Relaxed structures from a DFT study of these cases:
- MoO2Cl2 adsorbed on a full inhibitor layer of hexanethiol (bound by HexSH → C6H13* + S* + ½ H2; 2.6 per nm²) on bare Mo(110)
- the reaction MoO2Cl2 → MoOCl2* + O* at a full inhibitor layer of hexanethiol (bound by HexSH → C6H13* + S* + ½ H2; 2.6 per nm²) on bare Mo(110)
- the reaction MoO2Cl2 → MoO2Cl* + Cl* at a full inhibitor layer of hexanethiol (bound by HexSH → C6H13* + S* + ½ H2; 2.6 per nm²) on bare Mo(110)
- the reaction [S]* + MoO2Cl2 → Cl* + [S]MoO2Cl* at a full inhibitor layer of hexanethiol (bound by HexSH → C6H13* + S* + ½ H2; 2.6 per nm²) on bare Mo(110)
- MoO2Cl2 adsorbed on a full inhibitor layer of hexanethiol (bound by HexSH → C6H13* + S* + ½ H2; 2.6 per nm²), less one molecule per cell, on bare Mo(110)
- the reaction MoO2Cl2 → MoO2Cl* + Cl* at a full inhibitor layer of hexanethiol (bound by HexSH → C6H13* + S* + ½ H2; 2.6 per nm²), less one molecule per cell, on bare Mo(110)

They can include metastable forms and reference structures, such as a clean host or a free molecule. Learned potentials proposed many of the starting structures, and made any amorphous part.

A slab (C24H52Mo88S4), relaxed in r2SCAN+rVV10 with the first 44 atoms held:
168
Lattice="12.9631 0 0 -6.1003 11.8623 0 0 0 27.5" pbc="T T F"
Mo 6.482 0 6
Mo 9.15 0.539 6
Mo 11.819 1.078 6
Mo 1.525 1.618 6
Mo 4.194 2.157 6
Mo 6.863 2.696 6
Mo 9.532 3.235 6
Mo -0.762 3.774 6
Mo 1.906 4.314 6
Mo 4.575 4.853 6
Mo 7.244 5.392 6
Mo -3.05 5.931 6
Mo -0.381 6.47 6
Mo 2.288 7.01 6
Mo 4.957 7.549 6
Mo 7.625 8.088 6
Mo -2.669 8.627 6
Mo 0 9.166 6
Mo 2.669 9.706 6
Mo 5.338 10.245 6
Mo -4.957 10.784 6
Mo -2.288 11.323 6
Mo 0 0 8.223
Mo 2.669 0.539 8.223
Mo 5.338 1.078 8.223
Mo 8.007 1.618 8.223
Mo 10.676 2.157 8.223
Mo 0.381 2.696 8.223
Mo 3.05 3.235 8.223
Mo 5.719 3.774 8.223
Mo 8.388 4.314 8.223
Mo -1.906 4.853 8.223
Mo 0.763 5.392 8.223
Mo 3.431 5.931 8.223
Mo 6.1 6.47 8.223
Mo 8.769 7.01 8.223
Mo -1.525 7.549 8.223
Mo 1.144 8.088 8.223
Mo 3.813 8.627 8.223
Mo 6.482 9.166 8.223
Mo -3.813 9.706 8.223
Mo -1.144 10.245 8.223
Mo 1.525 10.784 8.223
Mo 4.194 11.323 8.223
Mo 11.835 1.096 10.443
Mo 6.896 2.669 10.431
Mo -0.748 3.759 10.42
Mo 4.6 4.842 10.435
Mo 2.26 7.021 10.437
Mo 7.597 8.096 10.442
Mo -0.017 9.216 10.443
Mo -2.29 11.318 10.446
Mo 6.47 0.009 10.452
Mo 9.142 0.526 10.487
Mo 1.534 1.623 10.464
Mo 4.193 2.172 10.464
Mo 9.547 3.241 10.463
Mo 1.921 4.318 10.496
Mo 7.243 5.394 10.46
Mo -3.055 5.939 10.458
Mo -0.384 6.48 10.463
Mo 4.959 7.513 10.458
Mo -2.677 8.623 10.458
Mo 2.673 9.698 10.464
Mo 5.329 10.231 10.468
Mo -4.96 10.776 10.459
Mo 2.646 0.594 12.587
Mo 5.388 1.09 12.579
Mo 10.684 2.183 12.606
Mo 3.063 3.25 12.622
Mo 5.721 3.735 12.601
Mo 8.414 4.278 12.601
Mo -1.817 4.865 12.621
Mo 0.741 5.352 12.642
Mo 6.13 6.454 12.619
Mo 8.752 6.968 12.634
Mo -1.503 7.6 12.6
Mo 1.096 8.061 12.626
Mo 3.79 8.645 12.593
Mo -3.863 9.762 12.592
Mo 4.212 11.365 12.632
Mo 6.813 11.783 12.589
Mo 8.065 1.692 12.693
Mo 0.417 2.7 12.728
Mo 3.392 5.972 12.693
Mo 6.49 9.127 12.69
Mo -1.196 10.252 12.679
Mo 1.488 10.786 12.677
C 2.018 2.088 14.401
C 9.065 2.808 14.41
S 4.909 5.094 14.382
S -2.633 6.334 14.383
S 1.768 6.623 14.436
S 3.157 10.103 14.391
C 7.449 10.226 14.404
C -0.223 11.341 14.371
H 2.412 1.043 14.61
H -0.216 2.503 14.616
H 10.162 2.676 14.644
H 6.014 8.502 14.554
H 5.638 0.542 14.659
H 7.762 1.079 14.743
H 8.88 3.87 14.706
H -1.817 9.824 14.695
H -4.444 10.09 14.708
H 0.852 11.232 14.652
H -5.752 11.294 14.661
H 2.804 2.748 14.831
C 0.744 2.279 15.223
C 6.546 9.304 15.205
C 8.26 1.898 15.329
C -1.004 10.389 15.264
H -0.334 9.598 15.61
H 5.696 9.868 15.594
H 0.447 1.33 15.683
H 7.428 2.455 15.77
H 1.245 4.274 15.814
H 9.936 0.693 15.879
H 8.18 8.096 15.896
H 3.83 0.075 16.042
H -1.174 4.125 16.109
H 6.308 6.572 16.089
C 0.825 3.376 16.275
C 7.239 8.495 16.295
C 9.103 1.195 16.388
C -1.691 11.091 16.432
H 4.423 8.133 16.476
H 1.69 11.365 16.532
H -3.451 9.887 16.655
C -0.536 3.683 16.886
H -0.323 6.432 16.882
C 6.402 7.351 16.854
H -1.607 8.3 16.927
H 9.544 1.958 17.042
H 1.528 3.054 17.055
H 7.5 9.193 17.1
H -0.902 11.519 17.063
C 8.33 0.173 17.21
H -1.015 2.745 17.192
H 4.116 5.792 17.257
C 5.01 7.76 17.324
C -2.589 10.183 17.26
H 1.227 5.858 17.476
H 3.929 10.766 17.482
C 0.174 5.972 17.74
H 6.947 6.894 17.688
H 7.568 0.678 17.818
C -1.897 8.927 17.776
C 4.257 6.606 17.972
H 5.096 8.595 18.032
H 1.94 9.372 18.002
C -0.47 4.633 18.079
H -2.992 10.755 18.105
C 3.124 11.181 18.098
H -3.69 7.788 18.202
H 3.271 6.92 18.319
H -0.966 9.205 18.285
H -1.486 4.798 18.452
H 0.117 6.667 18.58
C -2.781 8.113 18.711
H 4.806 6.209 18.83
C 2.36 10.041 18.759
H 0.083 4.152 18.894
H 3.603 11.809 18.857
H -2.266 7.219 19.067
H 3.002 9.444 19.408
H 1.532 10.421 19.365
H -3.079 8.699 19.584

A slab (C24Cl2H52Mo89O2S4), relaxed in r2SCAN+rVV10 with the first 44 atoms held:
173
Lattice="12.9631 0 0 -6.1003 11.8623 0 0 0 27.5" pbc="T T F"
Mo 6.482 0 6
Mo 9.15 0.539 6
Mo 11.819 1.078 6
Mo 1.525 1.618 6
Mo 4.194 2.157 6
Mo 6.863 2.696 6
Mo 9.532 3.235 6
Mo -0.762 3.774 6
Mo 1.906 4.314 6
Mo 4.575 4.853 6
Mo 7.244 5.392 6
Mo -3.05 5.931 6
Mo -0.381 6.47 6
Mo 2.288 7.01 6
Mo 4.957 7.549 6
Mo 7.625 8.088 6
Mo -2.669 8.627 6
Mo 0 9.166 6
Mo 2.669 9.706 6
Mo 5.338 10.245 6
Mo -4.957 10.784 6
Mo -2.288 11.323 6
Mo 0 0 8.223
Mo 2.669 0.539 8.223
Mo 5.338 1.078 8.223
Mo 8.007 1.618 8.223
Mo 10.676 2.157 8.223
Mo 0.381 2.696 8.223
Mo 3.05 3.235 8.223
Mo 5.719 3.774 8.223
Mo 8.388 4.314 8.223
Mo -1.906 4.853 8.223
Mo 0.763 5.392 8.223
Mo 3.431 5.931 8.223
Mo 6.1 6.47 8.223
Mo 8.769 7.01 8.223
Mo -1.525 7.549 8.223
Mo 1.144 8.088 8.223
Mo 3.813 8.627 8.223
Mo 6.482 9.166 8.223
Mo -3.813 9.706 8.223
Mo -1.144 10.245 8.223
Mo 1.525 10.784 8.223
Mo 4.194 11.323 8.223
Mo 11.864 1.112 10.44
Mo 4.216 2.176 10.448
Mo 6.907 2.658 10.43
Mo 4.599 4.822 10.435
Mo 9.878 5.943 10.405
Mo 2.291 6.986 10.39
Mo 7.575 8.121 10.401
Mo -0.041 9.172 10.437
Mo 9.158 0.544 10.473
Mo 1.548 1.631 10.488
Mo 9.546 3.245 10.477
Mo -0.739 3.759 10.473
Mo 1.904 4.292 10.543
Mo 7.231 5.381 10.456
Mo -0.384 6.465 10.477
Mo 4.948 7.531 10.458
Mo -2.655 8.636 10.482
Mo 2.662 9.706 10.489
Mo 5.329 10.236 10.47
Mo -4.948 10.783 10.453
Mo -2.286 11.328 10.455
Mo 0.369 11.844 10.458
Mo 2.738 0.524 12.523
Mo 8.656 7.007 12.516
Mo 1.115 8.055 12.543
Mo 0.048 0.007 12.595
Mo 5.394 1.061 12.583
Mo 10.641 2.126 12.621
Mo 5.77 3.723 12.576
Mo -1.896 4.912 12.591
Mo 3.379 6.002 12.633
Mo 6.074 6.459 12.599
Mo 3.802 8.644 12.65
Mo -3.891 9.735 12.581
Mo 4.289 11.417 12.583
Mo 8.018 1.625 12.669
Mo 3.095 3.253 12.704
Mo 8.433 4.297 12.685
Mo 0.724 5.441 12.686
Mo -1.692 7.58 12.702
Mo 6.484 9.152 12.666
Mo 1.526 10.725 12.676
Mo -1.07 10.261 12.821
Mo 0.571 2.617 12.936
S 4.802 4.979 14.322
S 9.659 5.943 14.332
O -1.679 8.889 14.305
C 8.988 2.607 14.446
C 7.456 10.215 14.398
S 3.276 10.274 14.352
Cl -0.543 4.29 14.524
S 1.872 6.79 14.47
H 6.024 8.488 14.514
H 5.407 1.012 14.57
C -1.034 11.79 14.616
H 7.642 0.883 14.741
H 10.059 2.37 14.708
H -4.449 10.058 14.716
H -5.747 11.272 14.667
H 0.106 1.693 14.849
C 2.002 2.843 14.772
H 8.877 3.657 14.78
H 3.037 2.468 14.873
H -3.195 11.749 14.875
Mo 0.133 8.52 14.96
H 1.966 3.839 15.22
C 6.548 9.293 15.178
H -0.202 11.374 15.187
C 8.071 1.754 15.317
C 1.042 1.901 15.473
C -2.28 11.817 15.501
H 1.475 0.909 15.567
H 7.202 2.352 15.608
H 5.692 9.85 15.561
H 8.166 8.062 15.882
O 0.923 9.67 15.916
H 3.757 0.935 15.989
H 6.278 6.565 16.068
H 9.528 0.454 16.175
H -2.873 9.851 16.224
H 4.404 8.154 16.316
C 7.23 8.479 16.271
H 11.478 1.9 16.392
C 8.761 1.148 16.535
Cl -0.842 7.029 16.515
C -2.358 10.741 16.592
C 0.535 2.378 16.842
H 0.427 3.465 16.839
C 6.35 7.361 16.821
H -1.344 10.409 16.838
H 6.864 11.614 16.876
H 0.961 11.741 16.916
H 9.286 1.951 17.064
H 7.502 9.18 17.071
C -0.794 1.733 17.225
H 4.06 5.83 17.189
C 4.941 7.805 17.207
H 5.177 11.631 17.323
C 12.241 0.237 17.542
C 7.818 0.423 17.488
H 1.315 2.152 17.58
H -3.941 11.794 17.621
H 6.846 6.913 17.688
H 2.966 10.569 17.72
C 4.131 6.693 17.857
H 5.001 8.67 17.882
C -3.014 11.262 17.87
H 4.37 1.132 18.032
H 7.28 1.152 18.106
H 11.739 2.26 18.083
H 3.114 7.021 18.084
C 2.45 11.283 18.372
H -3.313 10.42 18.503
C 4.013 0.313 18.668
H 0.772 9.972 18.737
H 4.596 6.359 18.788
H -1.196 11.6 18.939
H 3.227 11.8 18.949
C 6.507 11.815 18.993
H 6.629 10.745 19.174
H 0.576 0.442 19.278
C 1.522 10.525 19.309
H 11.824 0.318 19.662
H 2.55 1.566 19.675
C 3.373 0.89 19.921
H 2.071 9.805 19.919
H 0.999 11.206 19.986
H 4.095 1.457 20.512
H 2.97 0.098 20.558

A slab (C24ClH52Mo88S3), relaxed in r2SCAN+rVV10 with the first 44 atoms held:
168
Lattice="12.9631 0 0 -6.1003 11.8623 0 0 0 27.5" pbc="T T F"
Mo 6.482 0 6
Mo 9.15 0.539 6
Mo 11.819 1.078 6
Mo 1.525 1.618 6
Mo 4.194 2.157 6
Mo 6.863 2.696 6
Mo 9.532 3.235 6
Mo -0.762 3.774 6
Mo 1.906 4.314 6
Mo 4.575 4.853 6
Mo 7.244 5.392 6
Mo -3.05 5.931 6
Mo -0.381 6.47 6
Mo 2.288 7.01 6
Mo 4.957 7.549 6
Mo 7.625 8.088 6
Mo -2.669 8.627 6
Mo 0 9.166 6
Mo 2.669 9.706 6
Mo 5.338 10.245 6
Mo -4.957 10.784 6
Mo -2.288 11.323 6
Mo 0 0 8.223
Mo 2.669 0.539 8.223
Mo 5.338 1.078 8.223
Mo 8.007 1.618 8.223
Mo 10.676 2.157 8.223
Mo 0.381 2.696 8.223
Mo 3.05 3.235 8.223
Mo 5.719 3.774 8.223
Mo 8.388 4.314 8.223
Mo -1.906 4.853 8.223
Mo 0.763 5.392 8.223
Mo 3.431 5.931 8.223
Mo 6.1 6.47 8.223
Mo 8.769 7.01 8.223
Mo -1.525 7.549 8.223
Mo 1.144 8.088 8.223
Mo 3.813 8.627 8.223
Mo 6.482 9.166 8.223
Mo -3.813 9.706 8.223
Mo -1.144 10.245 8.223
Mo 1.525 10.784 8.223
Mo 4.194 11.323 8.223
Mo 6.479 0.008 10.441
Mo 4.208 2.189 10.449
Mo 6.897 2.671 10.441
Mo 4.576 4.839 10.444
Mo 9.891 5.942 10.444
Mo 2.258 7.022 10.418
Mo 4.963 7.521 10.437
Mo 7.592 8.103 10.431
Mo -4.967 10.772 10.448
Mo -2.289 11.317 10.449
Mo 9.15 0.526 10.498
Mo 11.845 1.098 10.459
Mo 1.544 1.611 10.46
Mo 9.546 3.244 10.466
Mo -0.755 3.754 10.454
Mo 1.899 4.296 10.513
Mo 7.235 5.389 10.453
Mo -0.39 6.462 10.477
Mo -2.678 8.617 10.456
Mo -0.002 9.184 10.471
Mo 2.681 9.706 10.459
Mo 5.325 10.237 10.475
Mo 2.682 0.551 12.514
Mo 5.387 1.055 12.584
Mo 10.655 2.105 12.625
Mo 5.761 3.706 12.603
Mo 8.413 4.258 12.62
Mo -1.875 4.846 12.639
Mo 0.816 5.464 12.624
Mo 3.364 5.98 12.609
Mo 6.117 6.438 12.604
Mo 8.715 6.963 12.581
Mo -1.517 7.617 12.632
Mo 1.097 8.052 12.595
Mo 3.779 8.598 12.58
Mo -3.837 9.764 12.598
Mo -1.192 10.245 12.638
Mo 4.21 11.346 12.647
Mo -6.086 11.843 12.602
Mo 8.064 1.669 12.697
Mo 3.087 3.228 12.681
Mo 6.485 9.127 12.669
Mo 1.448 10.806 12.689
Mo 0.496 2.66 12.836
S 4.733 5.02 14.322
C 9.07 2.762 14.424
S -2.776 6.406 14.352
S 3.078 10.006 14.368
C 7.455 10.219 14.37
C -0.354 11.306 14.438
H 6.049 8.469 14.519
H 5.585 0.566 14.571
H 10.173 2.647 14.642
Cl -0.338 4.35 14.559
H 3.096 2.329 14.682
C 2.019 2.641 14.686
H 8.877 3.821 14.725
H -4.426 10.108 14.667
H 0.746 11.213 14.659
H -5.772 11.27 14.654
H 7.796 1.022 14.832
H 2.015 3.647 15.115
H -0.72 8.658 15.078
C 6.604 9.256 15.175
H 0.241 1.593 15.408
C 8.321 1.839 15.387
H 1.729 0.683 15.561
H 5.764 9.787 15.63
H -2.12 10.708 15.554
C 1.31 1.692 15.658
H 8.291 8.048 15.706
C -1.031 10.69 15.69
H 10.056 0.669 15.801
H 7.519 2.39 15.886
H 6.442 6.495 15.958
C -0.582 9.264 15.987
C 7.377 8.416 16.186
H 0.498 9.252 16.186
C 9.258 1.157 16.377
H 4.58 8.006 16.534
H -0.813 11.328 16.557
C 6.587 7.242 16.749
H 1.947 11.266 16.66
H -2.414 8.649 16.929
H 9.742 1.933 16.984
H 7.688 9.086 16.997
C 1.408 2.169 17.108
H 1.148 3.232 17.142
H -1.085 7.531 17.138
C -1.336 8.598 17.131
H -5.719 11.356 17.072
C 8.598 0.124 17.277
H 4.383 5.637 17.321
C 5.231 7.627 17.332
H 2.45 2.101 17.44
H 4.289 10.825 17.445
H 7.191 6.753 17.522
H -3.299 11.655 17.627
H -0.557 1.636 17.786
H 7.859 0.604 17.931
C 4.541 6.459 18.023
H 5.363 8.456 18.039
C 0.481 1.408 18.056
C 3.521 11.23 18.116
C -5.432 11.754 18.052
H 2.466 9.349 18.256
H 3.567 6.749 18.422
H -3.928 10.234 18.448
C -4.011 11.32 18.385
C -1.045 9.182 18.509
H -1.352 10.232 18.545
H 0.037 9.174 18.677
H 10.136 0.07 18.782
H 6.832 11.309 18.767
H 5.145 6.081 18.852
C 2.906 10.096 18.922
H 0.628 1.785 19.074
H -3.689 11.732 19.345
H -2.823 8.401 19.476
H 3.648 9.59 19.542
H -1.408 7.366 19.634
C -1.74 8.407 19.62
H 2.114 10.464 19.58
H -1.537 8.837 20.603

A slab (C18Cl2H39Mo89O2S3), relaxed in r2SCAN+rVV10 with the first 44 atoms held:
153
Lattice="12.9631 0 0 -6.1003 11.8623 0 0 0 27.5" pbc="T T F"
Mo 6.482 0 6
Mo 9.15 0.539 6
Mo 11.819 1.078 6
Mo 1.525 1.618 6
Mo 4.194 2.157 6
Mo 6.863 2.696 6
Mo 9.532 3.235 6
Mo -0.762 3.774 6
Mo 1.906 4.314 6
Mo 4.575 4.853 6
Mo 7.244 5.392 6
Mo -3.05 5.931 6
Mo -0.381 6.47 6
Mo 2.288 7.01 6
Mo 4.957 7.549 6
Mo 7.625 8.088 6
Mo -2.669 8.627 6
Mo 0 9.166 6
Mo 2.669 9.706 6
Mo 5.338 10.245 6
Mo -4.957 10.784 6
Mo -2.288 11.323 6
Mo 0 0 8.223
Mo 2.669 0.539 8.223
Mo 5.338 1.078 8.223
Mo 8.007 1.618 8.223
Mo 10.676 2.157 8.223
Mo 0.381 2.696 8.223
Mo 3.05 3.235 8.223
Mo 5.719 3.774 8.223
Mo 8.388 4.314 8.223
Mo -1.906 4.853 8.223
Mo 0.763 5.392 8.223
Mo 3.431 5.931 8.223
Mo 6.1 6.47 8.223
Mo 8.769 7.01 8.223
Mo -1.525 7.549 8.223
Mo 1.144 8.088 8.223
Mo 3.813 8.627 8.223
Mo 6.482 9.166 8.223
Mo -3.813 9.706 8.223
Mo -1.144 10.245 8.223
Mo 1.525 10.784 8.223
Mo 4.194 11.323 8.223
Mo 9.165 0.507 10.426
Mo 11.85 1.106 10.42
Mo -0.716 3.765 10.439
Mo 4.579 4.839 10.397
Mo 4.958 7.545 10.442
Mo 7.596 8.109 10.412
Mo -2.299 11.33 10.45
Mo 1.531 1.63 10.455
Mo 4.18 2.171 10.487
Mo 6.882 2.702 10.47
Mo 9.564 3.255 10.474
Mo 1.903 4.309 10.49
Mo 7.241 5.388 10.469
Mo 9.901 5.933 10.457
Mo -0.382 6.482 10.467
Mo 2.28 7.013 10.468
Mo -2.667 8.627 10.463
Mo -0.024 9.185 10.453
Mo 2.647 9.691 10.518
Mo 5.324 10.223 10.479
Mo -4.968 10.787 10.45
Mo 0.347 11.852 10.469
Mo 8.088 1.6 12.488
Mo 3.505 5.916 12.534
Mo 2.745 0.526 12.599
Mo 5.719 3.806 12.643
Mo -1.806 4.887 12.568
Mo 6.117 6.472 12.562
Mo 8.721 7.015 12.595
Mo -1.566 7.534 12.646
Mo 0.994 8.094 12.602
Mo -3.916 9.685 12.576
Mo 4.261 11.407 12.56
Mo -6.077 11.834 12.586
Mo 5.401 1.008 12.689
Mo 10.677 2.227 12.651
Mo 0.395 2.699 12.692
Mo 3.108 3.183 12.694
Mo 0.809 5.39 12.71
Mo 3.743 8.63 12.72
Mo 6.454 9.147 12.677
Mo -1.239 10.2 12.736
Mo 8.425 4.314 12.812
Mo 1.467 10.795 12.766
O 7.009 0.72 14.009
O 9.105 2.638 13.987
S 2.319 7.008 14.3
H -0.33 2.035 14.439
S -2.974 5.974 14.356
C 7.469 10.215 14.387
S 3.205 10.325 14.396
C -1.905 11.708 14.434
Mo 7.035 2.724 14.535
H 5.846 8.65 14.485
H -1.45 9.468 14.54
H 3.133 0.197 14.627
C 1.048 3.808 14.563
H -4.436 10.014 14.69
H -5.676 11.291 14.652
H 0.716 4.844 14.807
H 4.808 0.634 14.901
Cl 4.575 3.348 14.955
H 2.048 3.717 14.999
C 0.091 2.827 15.194
C 6.538 9.314 15.163
C -1.666 10.414 15.197
H -0.828 3.321 15.525
H 6.045 6.56 15.546
H 8.087 7.897 15.609
H 0.419 8.598 15.724
H 5.769 9.909 15.664
H -2.596 10.068 15.657
H 0.301 11.02 15.821
H 1.555 1.421 15.869
H 12.096 0.494 16.055
C 7.188 8.299 16.093
C -0.536 10.445 16.225
C 0.693 1.958 16.289
H -1.935 8.01 16.361
H 4.355 8.186 16.372
Cl 7.572 3.873 16.477
H -0.139 6.291 16.505
C 6.254 7.152 16.455
C -0.055 9.048 16.606
H 3.887 5.737 16.664
C -0.312 0.971 16.874
H 7.514 8.824 16.999
H 1.088 2.618 17.068
H 6.774 6.464 17.125
C 4.933 7.583 17.082
C -1.141 8.105 17.111
H -0.902 10.984 17.107
H -5.053 11.192 17.13
C -0.595 6.714 17.405
H 0.737 9.135 17.357
H 11.902 1.519 17.457
C 4.095 6.388 17.516
H -1.383 6.033 17.733
C -5.765 11.759 17.743
H 3.138 6.703 17.937
H 5.137 8.233 17.943
H -1.612 8.525 18.008
H 6.431 11.045 18.059
H 0.175 6.746 18.18
H 4.621 5.791 18.265
H 1.892 1.089 18.69
C 1.053 0.449 18.969
H 0.372 1.043 19.584
H -4.654 11.506 19.59

A slab (C18Cl2H39Mo89O2S3), relaxed in r2SCAN+rVV10 with the first 44 atoms held:
153
Lattice="12.9631 0 0 -6.1003 11.8623 0 0 0 27.5" pbc="T T F"
Mo 6.482 0 6
Mo 9.15 0.539 6
Mo 11.819 1.078 6
Mo 1.525 1.618 6
Mo 4.194 2.157 6
Mo 6.863 2.696 6
Mo 9.532 3.235 6
Mo -0.762 3.774 6
Mo 1.906 4.314 6
Mo 4.575 4.853 6
Mo 7.244 5.392 6
Mo -3.05 5.931 6
Mo -0.381 6.47 6
Mo 2.288 7.01 6
Mo 4.957 7.549 6
Mo 7.625 8.088 6
Mo -2.669 8.627 6
Mo 0 9.166 6
Mo 2.669 9.706 6
Mo 5.338 10.245 6
Mo -4.957 10.784 6
Mo -2.288 11.323 6
Mo 0 0 8.223
Mo 2.669 0.539 8.223
Mo 5.338 1.078 8.223
Mo 8.007 1.618 8.223
Mo 10.676 2.157 8.223
Mo 0.381 2.696 8.223
Mo 3.05 3.235 8.223
Mo 5.719 3.774 8.223
Mo 8.388 4.314 8.223
Mo -1.906 4.853 8.223
Mo 0.763 5.392 8.223
Mo 3.431 5.931 8.223
Mo 6.1 6.47 8.223
Mo 8.769 7.01 8.223
Mo -1.525 7.549 8.223
Mo 1.144 8.088 8.223
Mo 3.813 8.627 8.223
Mo 6.482 9.166 8.223
Mo -3.813 9.706 8.223
Mo -1.144 10.245 8.223
Mo 1.525 10.784 8.223
Mo 4.194 11.323 8.223
Mo 9.163 0.494 10.435
Mo 11.843 1.098 10.428
Mo 1.519 1.621 10.436
Mo 9.557 3.249 10.431
Mo -0.716 3.769 10.428
Mo 4.578 4.853 10.397
Mo 4.963 7.553 10.437
Mo 7.592 8.108 10.423
Mo 6.463 0 10.489
Mo 4.168 2.158 10.462
Mo 6.881 2.697 10.458
Mo 1.892 4.306 10.482
Mo 7.241 5.388 10.498
Mo 9.907 5.926 10.453
Mo -0.384 6.48 10.474
Mo 2.28 7.016 10.474
Mo -2.661 8.633 10.457
Mo -0.018 9.187 10.461
Mo 2.653 9.691 10.524
Mo 5.327 10.225 10.489
Mo -4.969 10.789 10.454
Mo -2.292 11.328 10.453
Mo 8.153 1.644 12.545
Mo 3.478 5.924 12.522
Mo 2.748 0.538 12.597
Mo 10.699 2.206 12.556
Mo 3.077 3.152 12.641
Mo 5.629 3.789 12.576
Mo -1.88 4.848 12.56
Mo 8.777 7.112 12.576
Mo 0.989 8.097 12.615
Mo -3.912 9.693 12.591
Mo 4.263 11.407 12.587
Mo -6.052 11.83 12.592
Mo 5.454 1.029 12.706
Mo 0.395 2.737 12.716
Mo 0.791 5.386 12.716
Mo 6.154 6.45 12.654
Mo -1.548 7.532 12.65
Mo 3.749 8.62 12.727
Mo 6.448 9.111 12.693
Mo -1.249 10.201 12.734
Mo 8.416 4.325 12.816
Mo 1.48 10.802 12.792
O 7.062 0.695 14.022
O 6.744 4.907 13.96
S -3.021 5.972 14.349
S 2.303 6.991 14.305
H -0.483 2.042 14.358
Mo 7.029 2.786 14.433
C 7.464 10.217 14.395
S 3.221 10.302 14.409
C -1.893 11.742 14.411
H 5.883 8.608 14.524
H 3.151 0.249 14.615
C 0.753 3.91 14.64
H -1.438 9.509 14.558
H -4.438 10.038 14.702
H -5.701 11.291 14.66
H 0.338 4.923 14.836
H 4.832 0.677 14.857
Cl 4.253 3.433 14.878
H 1.723 3.854 15.132
C -0.2 2.87 15.158
C 6.553 9.303 15.187
C -1.658 10.463 15.2
H -1.186 3.29 15.385
H 8.135 7.93 15.649
H 6.096 6.566 15.67
H 5.772 9.889 15.678
H -2.591 10.129 15.663
H 0.447 8.668 15.754
H 0.304 11.09 15.829
H 11.839 0.476 15.894
H 1.245 1.521 15.987
C 7.238 8.327 16.138
C -0.531 10.511 16.231
C 0.319 2.017 16.31
H -1.904 8.051 16.353
H 4.444 8.221 16.545
H -0.076 6.364 16.585
C 6.334 7.172 16.555
C -0.044 9.12 16.626
Cl 7.699 3.069 16.655
C 12.256 0.989 16.772
H 3.944 5.784 16.778
H 7.571 8.89 17.018
H 0.594 2.689 17.129
C -1.13 8.171 17.121
H -0.903 11.055 17.107
H 11.408 1.508 17.236
H 6.891 6.502 17.218
C 5.033 7.597 17.228
H -5.423 11.278 17.247
H 0.735 9.219 17.389
C -0.573 6.795 17.459
C 4.192 6.399 17.647
C 6.722 11.819 17.742
H -1.36 6.107 17.772
H -1.63 8.603 17.997
H 5.95 11.074 17.958
H 3.256 6.709 18.115
H 5.259 8.223 18.1
H 0.169 6.854 18.26
H 4.735 5.766 18.354
H 1.215 1.224 18.882
C 0.367 0.557 19.047
H -0.419 1.134 19.54
H -5.408 11.641 19.739
